Relaxed structures: Pnma GeSe(100) on C2 BaTi2O5(10-1)

4 cells of GeSe(100) on 1 of BaTi2O5(10-1), with [010] along [010]; the film is strained by +3.5% and −5.0% in the plane and +1.0% along its normal. The learned potential PET-MAD placed the film on the substrate, for up to three pairs of terminations. DFT then relaxed up to 6 Å on each side of the interface, with the rest of the substrate held and the rest of the film rigid, and the same atoms of each slab alone.

The interface (15 Ba, 40 Ge, 75 O, 40 Se and 30 Ti atoms), relaxed in r2SCAN+rVV10:
200
Lattice="3.9172 0 0 0 17.3775 0 0 0 64" pbc="T T F"
O 0.098 6.058 7.274
O 0.053 0.104 7.547
Ti 1.947 6.056 7.714
O 2.076 15.549 8.407
O 1.993 10.419 8.572
Ti 3.826 16.033 8.69
Ti 0.029 1.427 8.808
O 1.986 1.82 8.79
O 1.995 7.51 8.848
O 1.99 4.814 8.92
Ba 1.979 12.902 9.112
Ti 1.995 9.185 9.708
O 3.883 0.011 9.985
O 0.028 3.038 10.01
O 0.077 14.66 10.183
O 0.035 9.151 10.264
Ti 1.986 3.111 10.377
Ba 0.007 6.177 10.395
O 0.035 11.989 10.514
O 1.975 1.896 11.635
O 1.995 10.161 11.617
Ba 1.947 16.588 11.621
O 2.011 4.546 11.659
Ti 0.054 10.58 11.678
Ti 3.84 13.51 11.786
O 2.032 13.584 11.786
O 1.985 7.373 11.894
O 0.059 5.683 13.125
O 0.028 11.876 13.075
O 0.022 0.022 13.197
Ti 1.871 5.732 13.16
Ti 2.005 8.634 13.206
O 0.038 9.11 13.22
Ba 0.003 2.699 13.35
O 0.051 14.687 13.312
O 1.989 7.284 14.401
Ti 0.032 16.192 14.435
O 1.993 10.225 14.563
O 2.002 4.535 14.681
Ba 1.969 13.223 14.681
O 1.993 16.222 14.799
Ti 0.032 10.255 14.928
O 1.989 1.785 14.961
Ba 0.003 6.37 16.013
O 0.051 11.76 16.05
O 0.038 17.337 16.143
Ti 2.005 0.435 16.157
Ti 1.871 3.337 16.203
O 0.059 3.386 16.237
O 0.022 9.047 16.165
O 0.028 14.571 16.288
O 1.987 1.675 17.527
O 1.981 7.199 17.65
O 2.018 12.861 17.578
Ti 3.829 12.91 17.613
Ti 0.046 15.811 17.659
O 1.997 16.287 17.672
O 2.009 4.486 17.765
Ba 1.961 9.876 17.802
Ti 1.99 5.991 18.887
O 0.03 14.461 18.854
O 0.035 0.025 19.016
Ba 0.01 3.023 19.134
O 0.044 11.712 19.134
O 0.035 6.021 19.252
Ti 1.99 0.055 19.381
O 0.03 8.962 19.414
O 2.009 1.56 20.503
Ba 1.961 13.547 20.466
O 1.997 7.136 20.596
Ti 0.046 7.613 20.609
O 1.981 16.224 20.618
O 1.987 4.371 20.741
Ti 3.829 10.514 20.655
O 2.018 10.563 20.69
O 0.059 2.66 22.031
O 0.028 8.853 21.98
Ti 1.871 2.709 22.065
Ti 2.005 5.611 22.112
O 0.038 6.087 22.125
O 0.022 14.377 22.103
O 0.051 11.664 22.218
Ba 0.003 17.053 22.255
O 1.989 4.261 23.307
Ti 0.032 13.168 23.34
O 1.993 7.202 23.469
O 2.002 1.512 23.587
Ba 1.969 10.2 23.587
O 1.993 13.199 23.705
Ti 0.032 7.232 23.833
O 1.989 16.139 23.867
Ba 0.006 3.381 24.845
O 0.036 8.784 24.829
Ti 1.867 0.288 25.109
O 0.027 6.084 25.14
O 0.031 11.639 25.127
O 0.035 14.346 25.052
Ti 2.003 14.767 25.06
O 0.067 0.396 25.161
Ti 3.878 9.832 26.436
O 1.998 9.874 26.371
O 1.986 16.059 26.383
O 1.977 4.128 26.515
Ti 0.037 12.76 26.558
O 1.992 13.267 26.616
O 2.002 1.358 26.809
Ba 1.975 6.839 26.917
Ti 1.984 2.948 27.748
O 0.027 11.394 27.733
O 0.029 8.698 27.834
Ba 0.017 17.068 27.941
O 0.03 14.271 27.994
O 0.027 2.879 28.196
Ti 1.988 14.147 28.477
O 0.023 5.835 28.598
Ba 1.965 10.25 29.105
O 1.985 3.983 29.447
Ti 0.026 4.392 29.449
O 1.985 15.833 29.406
O 1.986 12.888 29.605
Ge 1.985 15.911 31.283
Se 0.027 0.379 31.503
Ge 1.984 7.224 31.834
Se 0.025 8.969 31.939
Ge 1.985 2.661 31.95
Se 0.026 4.489 32.05
Ge 1.986 11.988 31.954
Se 0.027 13.594 32.19
Ge 0.027 0.509 34.132
Se 1.985 6.818 34.312
Se 1.985 2.306 34.383
Se 1.985 11.246 34.423
Ge 0.027 9.592 34.526
Se 1.986 15.711 34.539
Ge 0.026 5.13 34.604
Ge 0.027 14.072 34.743
Ge 1.988 4.14 37.367
Ge 1.988 8.485 37.367
Ge 1.988 12.829 37.367
Ge 1.988 17.174 37.367
Se 0.025 2.472 37.605
Se 0.025 6.817 37.605
Se 0.025 11.161 37.605
Se 0.025 15.505 37.605
Se 1.99 0.297 39.878
Se 1.99 4.642 39.878
Se 1.99 8.986 39.878
Se 1.99 13.331 39.878
Ge 0.029 1.968 40.115
Ge 0.029 6.313 40.115
Ge 0.029 10.657 40.115
Ge 0.029 15.002 40.115
Ge 1.982 2.948 42.873
Ge 1.982 7.293 42.873
Ge 1.982 11.637 42.873
Ge 1.982 15.982 42.873
Se 0.028 0.271 43.114
Se 0.028 4.616 43.114
Se 0.028 8.96 43.114
Se 0.028 13.304 43.114
Se 1.983 2.443 45.379
Se 1.983 6.787 45.379
Se 1.983 11.132 45.379
Se 1.983 15.476 45.379
Ge 0.025 0.773 45.62
Ge 0.025 5.117 45.62
Ge 0.025 9.462 45.62
Ge 0.025 13.806 45.62
Ge 1.988 4.14 48.377
Ge 1.988 8.485 48.377
Ge 1.988 12.829 48.377
Ge 1.988 17.174 48.377
Se 0.025 2.472 48.615
Se 0.025 6.817 48.615
Se 0.025 11.161 48.615
Se 0.025 15.505 48.615
Se 1.99 0.297 50.888
Se 1.99 4.642 50.888
Se 1.99 8.986 50.888
Se 1.99 13.331 50.888
Ge 0.029 1.968 51.125
Ge 0.029 6.313 51.125
Ge 0.029 10.657 51.125
Ge 0.029 15.002 51.125
Ge 1.94 2.966 54.035
Ge 1.94 7.31 54.035
Ge 1.94 11.655 54.035
Ge 1.94 15.999 54.035
Se 3.904 0.321 54.186
Se 3.904 4.665 54.186
Se 3.904 9.01 54.186
Se 3.904 13.354 54.186
Se 1.948 2.486 56.514
Se 1.948 6.83 56.514
Se 1.948 11.174 56.514
Se 1.948 15.519 56.514
Ge 3.905 0.783 56.665
Ge 3.905 5.127 56.665
Ge 3.905 9.472 56.665
Ge 3.905 13.816 56.665

The strained slab of Pnma GeSe(100) alone (40 Ge and 40 Se atoms), relaxed in r2SCAN+rVV10:
80
Lattice="3.9172 0 0 0 17.3775 0 0 0 38.4" pbc="T T F"
Ge 1.975 2.776 6.819
Ge 1.975 7.12 6.819
Ge 1.976 11.464 6.82
Ge 1.976 15.809 6.82
Se 0.017 0.135 6.962
Se 0.017 4.48 6.96
Se 0.017 8.823 6.961
Se 0.017 13.168 6.962
Se 1.977 2.307 9.294
Se 1.976 6.652 9.293
Se 1.977 10.996 9.295
Se 1.977 15.341 9.294
Ge 0.018 0.604 9.454
Ge 0.018 4.948 9.452
Ge 0.018 9.293 9.453
Ge 0.018 13.637 9.453
Ge 1.982 3.967 12.326
Ge 1.982 8.312 12.326
Ge 1.982 12.656 12.326
Ge 1.982 17 12.326
Se 0.02 2.299 12.564
Se 0.02 6.644 12.564
Se 0.02 10.988 12.564
Se 0.02 15.332 12.564
Se 1.984 0.124 14.836
Se 1.984 4.469 14.836
Se 1.984 8.813 14.836
Se 1.984 13.157 14.836
Ge 0.023 1.795 15.074
Ge 0.023 6.14 15.074
Ge 0.023 10.484 15.074
Ge 0.023 14.829 15.074
Ge 1.976 2.775 17.832
Ge 1.976 7.12 17.832
Ge 1.976 11.464 17.832
Ge 1.976 15.808 17.832
Se 0.022 0.098 18.073
Se 0.022 4.442 18.073
Se 0.022 8.787 18.073
Se 0.022 13.131 18.073
Se 1.977 2.27 20.337
Se 1.977 6.614 20.337
Se 1.977 10.959 20.337
Se 1.977 15.303 20.337
Ge 0.019 0.6 20.579
Ge 0.019 4.944 20.579
Ge 0.019 9.289 20.579
Ge 0.019 13.633 20.579
Ge 1.982 3.967 23.336
Ge 1.982 8.312 23.336
Ge 1.982 12.656 23.336
Ge 1.982 17 23.336
Se 0.02 2.299 23.574
Se 0.02 6.644 23.574
Se 0.02 10.988 23.574
Se 0.02 15.332 23.574
Se 1.984 0.124 25.847
Se 1.984 4.469 25.847
Se 1.984 8.813 25.847
Se 1.984 13.157 25.847
Ge 0.023 1.795 26.084
Ge 0.023 6.14 26.084
Ge 0.023 10.484 26.084
Ge 0.023 14.829 26.084
Ge 1.934 2.793 28.994
Ge 1.934 7.137 28.994
Ge 1.934 11.481 28.994
Ge 1.934 15.826 28.994
Se 3.898 0.148 29.145
Se 3.898 4.492 29.145
Se 3.898 8.837 29.145
Se 3.898 13.181 29.145
Se 1.942 2.313 31.473
Se 1.942 6.657 31.473
Se 1.942 11.001 31.473
Se 1.942 15.346 31.473
Ge 3.899 0.61 31.623
Ge 3.899 4.954 31.623
Ge 3.899 9.298 31.623
Ge 3.899 13.643 31.623

The interface (15 Ba, 40 Ge, 75 O, 40 Se and 30 Ti atoms), relaxed in r2SCAN+rVV10:
200
Lattice="3.9172 0 0 0 17.3775 0 0 0 64" pbc="T T F"
O 0.073 0.146 7.175
O 2.093 15.557 7.994
O 1.999 10.411 8.096
Ti 0.028 1.39 8.421
Ti 3.818 15.978 8.351
O 1.991 1.862 8.452
O 1.991 7.493 8.648
Ba 1.997 12.821 8.658
Ti 1.998 9.161 9.26
O 3.871 0.004 9.623
O 0.033 3.143 9.601
O 0.096 14.669 9.731
Ba 0.021 6.356 9.818
O 0.037 9.169 9.889
Ti 1.982 3.021 10.1
O 0.049 11.978 10.114
O 2.007 4.58 11.136
Ti 0.074 10.519 11.235
O 1.97 1.849 11.347
O 1.998 10.141 11.258
Ba 1.938 16.492 11.266
Ti 3.847 13.428 11.426
O 2.047 13.602 11.377
O 1.989 7.333 11.53
O 0.065 5.65 12.741
Ti 1.854 5.734 12.728
O 0.035 11.919 12.653
O 0.014 0.026 12.831
Ti 2.014 8.616 12.814
O 0.042 9.119 12.822
O 0.069 14.714 12.907
Ba 3.914 2.747 13.011
O 1.989 7.284 14.019
Ti 0.032 16.192 14.052
O 1.993 10.225 14.181
O 2.002 4.535 14.299
Ba 1.969 13.223 14.299
O 1.993 16.222 14.416
Ti 0.032 10.255 14.545
O 1.989 1.785 14.579
Ba 0.003 6.37 15.63
O 0.051 11.76 15.668
Ti 2.005 0.435 15.774
Ti 1.871 3.337 15.82
O 0.022 9.047 15.783
O 0.038 17.337 15.761
O 0.059 3.386 15.855
O 0.028 14.571 15.905
O 1.987 1.675 17.145
O 2.018 12.861 17.196
Ti 3.829 12.91 17.23
O 1.981 7.199 17.267
Ti 0.046 15.811 17.276
O 1.997 16.287 17.29
O 2.009 4.486 17.383
Ba 1.961 9.876 17.42
Ti 1.99 5.991 18.505
O 0.03 14.461 18.472
O 0.035 0.025 18.634
Ba 0.01 3.023 18.752
O 0.044 11.712 18.752
O 0.035 6.021 18.869
Ti 1.99 0.055 18.998
O 0.03 8.962 19.032
O 2.009 1.56 20.12
Ba 1.961 13.547 20.083
O 1.997 7.136 20.213
Ti 0.046 7.613 20.227
O 1.981 16.224 20.236
Ti 3.829 10.514 20.273
O 2.018 10.563 20.308
O 1.987 4.371 20.358
O 0.059 2.66 21.648
O 0.028 8.853 21.598
Ti 1.871 2.709 21.683
Ti 2.005 5.611 21.729
O 0.038 6.087 21.743
O 0.022 14.377 21.72
O 0.051 11.664 21.836
Ba 0.003 17.053 21.873
O 1.989 4.261 22.924
Ti 0.032 13.168 22.958
O 1.993 7.202 23.087
O 2.002 1.512 23.204
Ba 1.969 10.2 23.204
O 1.993 13.199 23.322
Ti 0.032 7.232 23.451
O 1.989 16.139 23.485
Ba 0.001 3.318 24.477
O 0.058 8.714 24.612
Ti 1.864 0.296 24.746
O 0.019 6.017 24.666
O 0.039 14.309 24.664
Ti 2.007 14.785 24.681
O 0.066 0.377 24.767
O 0.039 11.538 24.86
O 1.99 16.058 25.999
O 1.972 4.175 26.1
O 2.039 9.849 26.127
Ti 3.842 9.922 26.157
Ti 0.054 12.835 26.224
O 1.998 13.282 26.221
Ba 1.949 6.933 26.264
O 2.007 1.423 26.356
Ti 1.983 3.012 27.352
O 0.036 11.465 27.426
O 0.037 14.347 27.542
Ba 0.022 17.234 27.649
O 0.082 8.768 27.734
O 0.032 2.875 27.807
O 3.9 6.016 27.829
Ti 1.994 14.432 28.041
O 1.99 15.99 28.801
Ba 1.976 10.589 28.949
O 1.989 4.157 28.963
Ti 0.031 4.594 28.977
Ti 3.82 7.398 29.195
O 2.065 7.74 29.338
O 1.996 13.238 29.389
O 0.058 5.815 30.249
Ge 2 13.802 31.223
Se 0.043 12.078 31.672
Ge 2.001 0.725 31.811
Se 0.043 16.439 31.957
Se 0.037 3.508 32.112
Ge 1.99 5.249 32.089
Ge 2.008 9.642 32.147
Se 0.05 8.002 32.189
Se 2.001 1.205 34.306
Ge 0.042 12.032 34.265
Se 2.004 14.256 34.41
Se 2.003 10.241 34.476
Ge 0.045 15.896 34.515
Ge 0.042 2.867 34.568
Se 2 5.686 34.587
Ge 0.043 7.357 34.769
Ge 2.005 4.038 37.406
Ge 2.005 8.383 37.406
Ge 2.005 12.727 37.406
Ge 2.005 17.072 37.406
Se 0.043 1.362 37.644
Se 0.043 5.707 37.644
Se 0.043 10.051 37.644
Se 0.043 14.395 37.644
Se 2.007 3.537 39.916
Se 2.007 7.881 39.916
Se 2.007 12.226 39.916
Se 2.007 16.57 39.916
Ge 0.047 1.866 40.154
Ge 0.047 6.21 40.154
Ge 0.047 10.555 40.154
Ge 0.047 14.899 40.154
Ge 1.999 0.886 42.912
Ge 1.999 5.23 42.912
Ge 1.999 9.575 42.912
Ge 1.999 13.919 42.912
Se 0.045 3.563 43.153
Se 0.045 7.908 43.153
Se 0.045 12.252 43.153
Se 0.045 16.596 43.153
Se 2 1.391 45.417
Se 2 5.736 45.417
Se 2 10.08 45.417
Se 2 14.425 45.417
Ge 0.043 3.061 45.659
Ge 0.043 7.406 45.659
Ge 0.043 11.75 45.659
Ge 0.043 16.095 45.659
Ge 2.005 4.038 48.416
Ge 2.005 8.383 48.416
Ge 2.005 12.727 48.416
Ge 2.005 17.072 48.416
Se 0.043 1.362 48.654
Se 0.043 5.707 48.654
Se 0.043 10.051 48.654
Se 0.043 14.395 48.654
Se 2.007 3.537 50.927
Se 2.007 7.881 50.927
Se 2.007 12.226 50.927
Se 2.007 16.57 50.927
Ge 0.047 1.866 51.164
Ge 0.047 6.21 51.164
Ge 0.047 10.555 51.164
Ge 0.047 14.899 51.164
Ge 1.957 0.869 54.074
Ge 1.957 5.213 54.074
Ge 1.957 9.557 54.074
Ge 1.957 13.902 54.074
Se 0.005 3.513 54.225
Se 0.005 7.858 54.225
Se 0.005 12.202 54.225
Se 0.005 16.547 54.225
Se 1.965 1.349 56.553
Se 1.965 5.693 56.553
Se 1.965 10.037 56.553
Se 1.965 14.382 56.553
Ge 0.005 3.052 56.703
Ge 0.005 7.396 56.703
Ge 0.005 11.741 56.703
Ge 0.005 16.085 56.703

The interface (15 Ba, 40 Ge, 75 O, 40 Se and 30 Ti atoms), relaxed in r2SCAN+rVV10:
200
Lattice="3.9172 0 0 0 17.3775 0 0 0 64" pbc="T T F"
O 0.038 12.363 7.348
O 0.03 3.427 7.383
Ti 1.995 12.001 7.597
O 0.03 0.455 7.878
Ba 0.008 5.756 8.033
O 1.989 10.566 8.429
Ti 0.034 2.125 8.512
O 1.995 13.441 8.789
O 1.991 2.061 9.12
Ba 1.982 16.753 9.051
O 1.995 7.57 9.29
Ti 0.035 13.365 9.312
O 1.985 4.86 9.405
Ba 0.012 9.345 10.239
O 0.053 14.831 10.309
O 0.035 2.97 10.538
O 0.027 12.117 10.465
Ti 2.007 3.447 10.566
O 0.045 6.39 10.747
Ti 1.905 6.406 10.679
O 0.028 0.16 10.789
Ti 0.055 1.494 12.047
O 1.99 4.621 11.998
O 1.984 10.168 11.981
O 2.028 15.816 11.962
Ti 3.81 16.001 12.014
O 1.996 1.895 12.078
O 2 7.479 12.286
Ba 1.963 12.906 12.283
O 0.03 0.107 13.258
Ti 1.99 9.014 13.291
O 0.035 3.047 13.42
Ba 0.01 6.046 13.538
O 0.044 14.735 13.538
O 0.035 9.044 13.656
Ti 1.99 3.078 13.784
O 0.03 11.985 13.818
O 2.009 4.583 14.907
Ba 1.961 16.57 14.87
O 1.981 1.869 15.022
O 1.997 10.159 15
Ti 0.046 10.636 15.013
O 1.987 7.394 15.144
Ti 3.829 13.537 15.059
O 2.018 13.586 15.094
O 0.059 5.683 16.435
O 0.028 11.876 16.384
O 0.022 0.022 16.507
Ti 1.871 5.732 16.469
Ti 2.005 8.634 16.515
O 0.038 9.11 16.529
O 0.051 14.687 16.622
Ba 0.003 2.699 16.659
O 1.989 7.284 17.711
Ti 0.032 16.192 17.744
O 1.993 10.225 17.873
O 2.002 4.535 17.991
Ba 1.969 13.223 17.991
O 1.993 16.222 18.108
Ti 0.032 10.255 18.237
O 1.989 1.785 18.271
Ba 0.003 6.37 19.322
O 0.051 11.76 19.359
Ti 2.005 0.435 19.466
Ti 1.871 3.337 19.512
O 0.059 3.386 19.547
O 0.022 9.047 19.475
O 0.038 17.337 19.452
O 0.028 14.571 19.597
O 1.987 1.675 20.837
O 2.018 12.861 20.887
Ti 3.829 12.91 20.922
O 1.981 7.199 20.959
Ti 0.046 15.811 20.968
O 1.997 16.287 20.982
O 2.009 4.486 21.075
Ba 1.961 9.876 21.112
Ti 1.99 5.991 22.197
O 0.03 14.461 22.163
O 0.035 0.025 22.326
Ba 0.01 3.023 22.444
O 0.044 11.712 22.444
O 0.035 6.021 22.561
Ti 1.99 0.055 22.69
O 0.03 8.962 22.724
O 2.009 1.56 23.812
Ba 1.961 13.547 23.775
O 1.997 7.136 23.905
Ti 0.046 7.613 23.919
O 1.981 16.224 23.928
O 2.017 10.541 23.975
Ti 3.829 10.514 23.965
O 1.996 4.359 24.122
O 0.028 8.877 25.24
O 0.079 2.649 25.37
Ti 1.883 2.738 25.374
Ti 2.009 5.657 25.49
O 0.039 6.096 25.528
O 0.047 11.693 25.468
O 0.014 14.363 25.466
Ba 3.906 17.066 25.509
O 1.995 4.26 26.665
Ba 1.972 10.075 26.683
Ti 0.023 13.154 26.719
O 1.995 7.126 26.862
O 2.038 1.586 26.992
O 1.986 13.197 27.08
O 1.928 16.244 27.132
Ti 0.036 7.09 27.393
Ba 0.019 3.348 28.142
O 0.029 8.784 28.243
O 0.024 11.456 28.213
O 0.029 14.418 28.304
Ti 1.977 14.816 28.281
Ti 1.867 0.232 28.457
O 0.035 5.895 28.572
O 0.114 0.63 28.685
Ti 0.024 10.218 29.384
O 2.017 16.09 29.568
O 1.985 10.111 29.812
Ge 1.998 6.011 31.483
Ge 2.009 1.342 31.564
Se 0.048 3.054 31.682
Ge 1.999 14.447 31.697
Se 0.039 7.705 31.807
Ge 1.99 9.981 31.841
Se 0.036 11.736 31.787
Se 0.04 16.111 31.962
Se 2.002 0.944 34.041
Se 2.001 5.367 33.961
Ge 0.043 3.697 34.2
Se 1.997 13.89 34.185
Ge 0.037 12.177 34.357
Ge 0.043 16.618 34.406
Ge 0.04 8.041 34.497
Se 1.998 9.689 34.589
Ge 2.002 2.61 37.245
Ge 2.002 6.954 37.245
Ge 2.002 11.299 37.245
Ge 2.002 15.643 37.245
Se 0.04 0.942 37.483
Se 0.04 5.286 37.483
Se 0.04 9.631 37.483
Se 0.04 13.975 37.483
Se 2.005 3.111 39.756
Se 2.005 7.456 39.756
Se 2.005 11.8 39.756
Se 2.005 16.145 39.756
Ge 0.044 0.438 39.993
Ge 0.044 4.782 39.993
Ge 0.044 9.127 39.993
Ge 0.044 13.471 39.993
Ge 1.997 1.418 42.751
Ge 1.997 5.762 42.751
Ge 1.997 10.107 42.751
Ge 1.997 14.451 42.751
Se 0.043 3.085 42.993
Se 0.043 7.43 42.993
Se 0.043 11.774 42.993
Se 0.043 16.118 42.993
Se 1.998 0.912 45.257
Se 1.998 5.257 45.257
Se 1.998 9.601 45.257
Se 1.998 13.946 45.257
Ge 0.04 3.587 45.498
Ge 0.04 7.931 45.498
Ge 0.04 12.276 45.498
Ge 0.04 16.62 45.498
Ge 2.002 2.61 48.256
Ge 2.002 6.954 48.256
Ge 2.002 11.299 48.256
Ge 2.002 15.643 48.256
Se 0.04 0.942 48.494
Se 0.04 5.286 48.494
Se 0.04 9.631 48.494
Se 0.04 13.975 48.494
Se 2.005 3.111 50.767
Se 2.005 7.456 50.767
Se 2.005 11.8 50.767
Se 2.005 16.145 50.767
Ge 0.044 0.438 51.004
Ge 0.044 4.782 51.004
Ge 0.044 9.127 51.004
Ge 0.044 13.471 51.004
Ge 1.954 1.435 53.913
Ge 1.954 5.78 53.913
Ge 1.954 10.124 53.913
Ge 1.954 14.469 53.913
Se 0.002 3.135 54.064
Se 0.002 7.479 54.064
Se 0.002 11.824 54.064
Se 0.002 16.168 54.064
Se 1.962 0.955 56.393
Se 1.962 5.3 56.393
Se 1.962 9.644 56.393
Se 1.962 13.988 56.393
Ge 0.003 3.597 56.543
Ge 0.003 7.941 56.543
Ge 0.003 12.285 56.543
Ge 0.003 16.63 56.543
